Relaxed structures from a DFT study of the aqueous cleavage of the W-O bond of WO2(OH)-OWO2OH (a cluster model of WO3) by OH⁻; 3 further explicit waters, hydrolysis

They can include metastable forms and fragments. Learned potentials proposed many of the starting structures.

The reactants' complex (9 H, 11 O and 2 W atoms, charge -1, singlet), relaxed in B3LYP-D4 in a continuum of water:
22
pbc="F F F"
O -2.087 -2.299 -0.731
W -2.383 -0.775 0.126
O -3.855 -0.934 1.079
O -2.6 0.526 -1.062
O -0.938 -0.375 1.249
W 0.956 -0.328 1.723
O 0.803 -0.075 3.436
O 1.294 -2.026 1.561
O 2.744 0.422 1.588
O 0.422 1.931 1.384
O -0.342 2.008 -1.192
O 1.209 -0.143 -0.554
O 0.414 -2.335 -1.837
H 0.347 -2.209 -2.796
H 3.125 0.412 0.696
H 0.098 2.124 0.465
H -0.313 2.721 -1.848
H -1.229 1.574 -1.263
H 0.734 0.621 -0.959
H 0.925 -0.957 -1.062
H -0.52 -2.389 -1.516
H 1.196 2.503 1.513

The products' complex (9 H, 11 O and 2 W atoms, charge -1, singlet), relaxed in B3LYP-D4 in a continuum of water:
22
pbc="F F F"
O 1.956 -3.215 1.984
W 1.303 -1.938 0.975
O 0.523 -2.65 -0.44
O 2.72 -0.803 0.437
O 0.078 -1.008 1.885
W 0.697 2.424 0.139
O 1.665 1.347 -0.893
O 1.5 3.971 0.317
O 0.483 1.66 1.851
O -0.889 2.676 -0.631
O -2.422 -0.694 0.897
O -2.026 0.469 -1.346
O 0.11 -0.567 -2.242
H 2.45 0.004 -0.077
H 0.304 0.679 1.907
H -1.667 1.386 -1.08
H 0.244 -1.377 -1.697
H -1.521 -0.854 1.283
H -2.222 -0.023 -0.46
H -1.196 -0.005 -1.762
H -2.826 -1.571 0.808
H 0.736 0.088 -1.854
